Relaxed crystal structures

LiAsO3 (R3c), relaxed in r2SCAN+U:
{"group": "R3c", "cell": {"a": 4.844, "c": 12.559}, "sites": [["As", "6a", 0, 0, 0], ["Li", "6a", 0, 0, 0.2848], ["O", "18b", 0.0519, 0.3436, 0.0731]]}

LiMn2AsO6 (P1), relaxed in r2SCAN+U:
{"group": "P1", "cell": {"a": 11.14, "b": 5.548, "c": 5.522, "alpha": 52.85, "beta": 52.78, "gamma": 52.47}, "sites": [["Li", "1a", 0.1865, 0.373, 0.373], ["Li", "1a", 0.8329, 0.6127, 0.5991], ["Mn", "1a", 0.3216, 0.6427, 0.641], ["Mn", "1a", 0.7031, 0.3488, 0.3285], ["Mn", "1a", 0.4323, 0.8362, 0.8282], ["Mn", "1a", 0.9318, 0.8337, 0.8179], ["As", "1a", 0.0927, 0.154, 0.1525], ["As", "1a", 0.5925, 0.1565, 0.1407], ["O", "1a", 0.2908, 0.9537, 0.196], ["O", "1a", 0.7852, 0.9437, 0.2004], ["O", "1a", 0.1129, 0.5511, 0.944], ["O", "1a", 0.6202, 0.5439, 0.9402], ["O", "1a", 0.4894, 0.2085, 0.5399], ["O", "1a", 0.9874, 0.2026, 0.5422], ["O", "1a", 0.2289, 0.0504, 0.7837], ["O", "1a", 0.7245, 0.0446, 0.7838], ["O", "1a", 0.411, 0.4259, 0.0398], ["O", "1a", 0.9175, 0.419, 0.0292], ["O", "1a", 0.0417, 0.7968, 0.4067], ["O", "1a", 0.5389, 0.7946, 0.4119]]}

LiMn2AsO6 (P1), relaxed in r2SCAN+U:
{"group": "P1", "cell": {"a": 4.921, "b": 8.545, "c": 5.542, "alpha": 120.72, "beta": 89.26, "gamma": 90.19}, "sites": [["Li", "1a", 0, 0.378, 0.119], ["Li", "1a", -0.0071, 0.6068, 0.8685], ["Mn", "1a", 0.4988, 0.8452, 0.0782], ["Mn", "1a", 0.4935, 0.142, 0.9245], ["Mn", "1a", 0.0004, 0.8304, 0.5153], ["Mn", "1a", 0.4942, 0.3361, 0.5243], ["As", "1a", -0.0057, 0.1599, 0.4919], ["As", "1a", 0.4987, 0.6499, 0.4778], ["O", "1a", 0.8657, 0.0725, 0.717], ["O", "1a", 0.3658, 0.5794, 0.7237], ["O", "1a", 0.2902, 0.2538, 0.7265], ["O", "1a", 0.7947, 0.7433, 0.7178], ["O", "1a", 0.8188, 0.3742, 0.7199], ["O", "1a", 0.3276, 0.8774, 0.7232], ["O", "1a", 0.6264, 0.4178, 0.2807], ["O", "1a", 0.1274, 0.9271, 0.2878], ["O", "1a", 0.1823, 0.2388, 0.2862], ["O", "1a", 0.6906, 0.7299, 0.2792], ["O", "1a", 0.1919, 0.6098, 0.2836], ["O", "1a", 0.6798, 0.1061, 0.2836]]}
